Relaxed point defects in CaTiO3 (Pnma)

Each is one defect in a periodic cell, named by the atoms that it adds and removes. Nearby atoms may have rearranged, and its site needn't be the most stable one. Unless it was free, the lattice is the bulk crystal's, which may come from another functional.

One interstitial Au atom (AuCa16O48Ti16, charge +3), loosely relaxed in r2SCAN:
81
Lattice="0 0 10.7247 -5.4507 -7.6239 5.3623 5.4507 -7.6239 5.3623" pbc="T T T"
Ca -0.137 -1.82 2.688
O 1.211 -3.499 3.813
O -1.357 -3.407 4.028
O -0.143 -5.725 4.976
Ca -2.588 -6.378 5.265
Ti 0.17 -3.829 5.317
Ti 5.428 -7.615 5.386
Ca 2.96 -5.726 5.451
O 0.088 -1.905 5.774
O 1.553 -7.294 6.503
O 1.541 -4.133 6.511
O -3.979 -7.43 6.636
O -1.308 -4.079 6.782
O -1.182 -7.365 6.903
O 4.247 -7.287 6.853
O 2.812 -9.508 7.62
O -2.587 -9.553 7.67
Ti 2.722 -7.638 8.014
Ca 0.174 -5.73 7.957
Ti -2.687 -7.591 8.099
Ti 2.718 -3.832 8.105
Ca -0.223 -1.827 8.089
Ca -0.143 -9.499 8.151
O 2.608 -5.677 8.437
O -2.788 -5.724 8.484
O 1.146 -3.45 9.149
O 1.213 -7.871 9.208
O 1.312 -11.16 9.308
O -4.222 -7.941 9.255
O 4.009 -7.795 9.465
O -1.53 -11.093 9.603
O -1.528 -7.935 9.607
O -1.552 -3.495 9.576
O -0.075 -13.32 10.334
O -0.105 -5.69 10.271
Au 2.726 -11.428 10.727
Ca -2.939 -9.503 10.661
Ti -5.392 -7.611 10.726
Ti -0.012 -7.582 10.743
Ti 0.052 -3.817 10.689
Ti -0.149 -11.403 10.786
Ca -2.509 -5.749 10.775
Ca 2.987 -5.654 10.757
Ca 2.64 -8.845 10.854
O 0.169 -9.507 11.129
O 0.058 -1.906 11.089
O 1.606 -4.079 11.836
O -3.886 -7.326 11.907
O 1.532 -7.186 11.911
O 1.372 -11.817 12.079
O 4.223 -7.372 12.212
O -1.131 -4.128 12.204
O -1.194 -11.733 12.292
O -1.146 -7.304 12.257
O -2.613 -9.533 12.963
O 2.755 -9.529 13.055
Ti -2.644 -3.853 13.24
Ti -2.686 -7.698 13.347
Ca 0.167 -13.411 13.419
Ca -0.168 -9.529 13.446
Ca 0.197 -5.701 13.385
Ti 2.722 -7.528 13.488
Ti 2.673 -11.375 13.589
O -2.725 -5.703 13.78
O 2.634 -5.696 13.872
O 1.156 -11.103 14.624
O -4.2 -7.852 14.62
O 1.175 -7.928 14.572
O -1.508 -8.044 14.92
O 3.912 -7.899 14.923
O -1.581 -11.151 14.996
O -0.037 -13.322 15.741
Ti -0.017 -11.416 16.139
Ca -2.958 -9.575 16.075
Ca 2.548 -9.483 16.053
Ti 0.053 -7.655 16.089
O 0.136 -9.542 16.562
O 1.584 -11.742 17.248
O -1.116 -11.774 17.687
Ca 0.259 -13.397 18.748
Ti -2.687 -11.396 18.728

One interstitial Au atom (AuCa16O48Ti16, charge +1), loosely relaxed in r2SCAN:
81
Lattice="0 0 10.7247 -5.4507 -7.6239 5.3623 5.4507 -7.6239 5.3623" pbc="T T T"
Ti 2.742 -3.833 2.717
Ca -0.181 -1.91 2.731
O 1.092 -3.58 3.789
O -1.617 -3.524 4.224
O -0.123 -5.753 4.901
Ti 0.039 -3.932 5.325
Ti -5.391 -7.58 5.398
Ca -2.506 -5.756 5.377
Ca 2.935 -5.702 5.422
O 0.227 -1.911 5.631
O -3.91 -7.278 6.523
O 1.579 -7.302 6.473
O 1.527 -4.142 6.504
O -1.193 -7.378 6.919
O 4.301 -7.379 6.892
O -1.209 -4.432 6.886
O -2.729 -9.535 7.702
O 2.77 -9.535 7.676
Ti 2.766 -7.602 7.997
Ca 0.266 -5.777 8.015
Ti -2.661 -3.905 8.048
Ca -0.304 -9.534 8.061
Ti -2.707 -7.614 8.079
O 2.715 -5.735 8.393
O -2.89 -5.721 8.511
Ca 0.296 -1.91 8.499
O 1.063 -11.211 9.096
O 1.062 -7.857 9.093
O -4.359 -7.863 9.151
O 1.237 -3.736 9.248
O -1.527 -3.473 9.509
O -1.639 -11.159 9.611
O -1.641 -7.911 9.613
O 3.835 -7.922 9.589
Ca 2.191 -9.535 10.15
O -0.192 -13.342 10.329
O -0.196 -5.727 10.326
Ti 0.014 -11.475 10.715
Ca -2.91 -9.536 10.719
Ti 0.014 -7.596 10.718
Ca 2.942 -5.687 10.738
Ca -2.518 -5.745 10.784
Ti 0.058 -3.867 10.757
O 0.044 -9.534 11.033
O 0.194 -1.911 11.007
O 1.524 -11.78 11.825
O 1.524 -7.286 11.823
O -3.923 -7.307 11.868
O 1.537 -4.168 11.887
Au 3.956 -9.532 11.992
O 4.24 -7.009 12.25
O -1.167 -11.684 12.273
O -1.166 -7.384 12.274
O -1.152 -4.068 12.252
O -2.818 -9.535 13.081
O 2.367 -9.531 13.141
Ca 0.22 -13.327 13.343
Ca 0.221 -5.742 13.344
Ti -2.652 -11.458 13.426
Ca -0.081 -9.537 13.391
Ti -2.658 -7.614 13.421
Ti 2.793 -7.539 13.409
Ti -2.678 -3.848 13.365
O -2.739 -5.71 13.759
O 2.559 -5.722 13.875
O 1.136 -11.199 14.56
O 1.134 -7.869 14.56
O -4.215 -7.709 14.609
O -1.555 -11.112 14.938
O -1.554 -7.959 14.94
O 3.923 -7.968 14.874
O -0.123 -13.317 15.626
Ti 0.033 -15.137 16.044
Ca 2.544 -9.533 15.995
Ti 0.05 -11.423 16.067
Ca -2.791 -9.534 16.141
Ti 0.045 -7.647 16.06
O 0.107 -9.535 16.502
O 1.574 -11.77 17.199
O -1.196 -11.693 17.641
Ca 0.266 -13.293 18.742

One interstitial Au atom (AuCa16O48Ti16, charge +2, atomic moments summing to 0.9 μB), loosely relaxed in r2SCAN:
81
Lattice="0 0 10.7247 -5.4507 -7.6239 5.3623 5.4507 -7.6239 5.3623" pbc="T T T"
Ca -0.209 -1.911 2.72
O 1.093 -3.605 3.726
O -1.614 -3.508 4.226
O -0.128 -5.742 4.925
Ti 0.098 -3.924 5.264
Ti -5.386 -7.572 5.416
Ca -2.507 -5.701 5.38
Ca 2.94 -5.713 5.423
O 0.294 -1.91 5.55
O -3.89 -7.266 6.498
O 1.573 -7.319 6.467
O 1.54 -4.138 6.48
O 4.305 -7.388 6.902
O -1.177 -7.317 6.915
O -1.21 -4.177 6.874
O -2.678 -9.535 7.665
O 2.75 -9.534 7.694
Ti 2.761 -7.602 8.014
Ca 0.253 -5.723 8.008
Ti -2.692 -11.453 8.057
Ca -0.277 -9.535 8.095
Ti -2.693 -7.621 8.055
Ti -2.73 -3.876 8.13
O 2.7 -5.74 8.394
O -2.854 -5.703 8.471
Ca 0.277 -1.912 8.568
O 1.069 -11.222 9.107
O -4.359 -7.837 9.086
O 1.068 -7.847 9.106
O 1.21 -3.756 9.231
O -1.558 -3.465 9.542
O -1.648 -11.171 9.592
O -1.65 -7.897 9.592
O 3.836 -7.936 9.59
Ca 2.173 -9.536 10.201
O -0.201 -13.344 10.326
O -0.204 -5.725 10.325
Ti -5.352 -7.524 10.624
Ti 0.01 -11.482 10.72
Ti 0.009 -7.59 10.722
Ca 2.944 -5.744 10.741
Ca -2.813 -9.535 10.78
Ca -2.513 -5.734 10.785
Ti 0.064 -3.879 10.78
O -0.001 -9.533 11.014
O 0.214 -1.91 11.001
O 1.505 -11.771 11.832
O -3.91 -7.307 11.842
O 1.504 -7.295 11.831
O 1.56 -4.178 11.863
Au 4.07 -9.534 12.002
O 4.239 -7.265 12.236
O -1.185 -11.675 12.269
O -1.185 -7.391 12.27
O -1.146 -4.055 12.265
O -2.832 -9.534 13.13
O 2.408 -9.534 13.067
Ca 0.209 -13.322 13.338
Ca 0.208 -5.746 13.338
Ti -2.662 -11.465 13.436
Ca -0.094 -9.536 13.376
Ti -2.663 -7.606 13.437
Ti -2.688 -3.846 13.379
Ti 2.72 -7.572 13.49
O -2.75 -5.704 13.758
O 2.594 -5.741 13.836
O 1.124 -11.178 14.56
O 1.12 -7.89 14.559
O -4.245 -7.688 14.588
O -1.555 -11.131 14.942
O 3.888 -7.976 14.905
O -1.559 -7.938 14.945
O -0.126 -13.327 15.65
Ti 0.027 -11.427 16.099
Ca -2.786 -9.538 16.114
Ca 2.529 -9.535 16.058
Ti 0.025 -7.645 16.098
O 0.059 -9.535 16.518
O 1.572 -11.75 17.193
O -1.178 -11.751 17.638
Ca 0.253 -13.348 18.733

One interstitial Au atom (AuCa16O48Ti16, charge +4, atomic moments summing to 0.9 μB), loosely relaxed in r2SCAN:
81
Lattice="0 0 10.7247 -5.4507 -7.6239 5.3623 5.4507 -7.6239 5.3623" pbc="T T T"
Ca -0.128 -1.815 2.689
O 1.215 -3.509 3.817
O -1.358 -3.404 4.026
O -0.168 -5.72 4.995
Ca -2.605 -6.392 5.272
Ti 0.167 -3.825 5.319
Ti 5.426 -7.623 5.384
Ca 2.95 -5.725 5.445
Au -2.718 -3.819 5.368
O 0.083 -1.903 5.755
O 1.544 -7.293 6.505
O 1.538 -4.127 6.514
O -3.989 -7.444 6.65
O 4.236 -7.299 6.839
O -1.305 -4.056 6.785
O -1.191 -7.38 6.897
O 2.797 -9.508 7.632
O -2.598 -9.55 7.683
Ca 0.161 -5.726 7.949
Ti 2.72 -7.629 8.005
Ti -2.688 -7.601 8.104
Ti 2.717 -3.819 8.099
Ca -0.212 -1.83 8.087
Ca -0.134 -9.504 8.157
O 2.62 -5.68 8.422
O -2.772 -5.723 8.473
O 1.219 -7.853 9.212
O 1.148 -3.47 9.151
O 1.32 -11.178 9.314
O -4.21 -7.93 9.268
O 4.018 -7.781 9.454
O -1.52 -11.099 9.596
O -1.518 -7.936 9.604
O -1.546 -3.495 9.573
O -0.114 -5.691 10.279
O -0.066 -13.323 10.353
Ca -2.927 -9.504 10.663
Ti -5.394 -7.603 10.726
Ti -0.01 -7.574 10.743
Ti 0.051 -3.821 10.694
Ti -0.144 -11.405 10.786
Ca 2.647 -8.826 10.843
Ca -2.523 -5.755 10.776
Ca 2.975 -5.648 10.751
O 0.197 -9.511 11.11
O 0.058 -1.909 11.076
O 1.6 -4.075 11.846
O -3.897 -7.331 11.921
O 1.529 -7.18 11.916
O 1.376 -11.823 12.083
O 4.223 -7.372 12.208
O -1.134 -4.116 12.207
O -1.195 -11.721 12.289
O -1.148 -7.325 12.258
O -2.625 -9.538 12.967
O 2.743 -9.521 13.052
Ti -2.649 -3.847 13.24
Ca 0.157 -13.416 13.417
Ca -0.16 -9.524 13.443
Ti -2.687 -7.697 13.354
Ca 0.189 -5.705 13.389
Ti 2.72 -7.53 13.479
Ti 2.677 -11.381 13.59
O -2.713 -5.709 13.781
O 2.648 -5.69 13.866
O 1.161 -11.113 14.624
O -4.196 -7.852 14.625
O 1.176 -7.907 14.573
O -1.504 -8.048 14.916
O 3.924 -7.896 14.91
O -1.573 -11.156 14.985
O -0.033 -13.319 15.753
Ti -0.02 -11.411 16.135
Ca -2.947 -9.582 16.08
Ca 2.557 -9.476 16.052
Ti 0.045 -7.661 16.088
O 0.143 -9.54 16.553
O 1.576 -11.74 17.255
O -1.12 -11.758 17.682
Ca 0.244 -13.395 18.747
Ti -2.688 -11.41 18.732
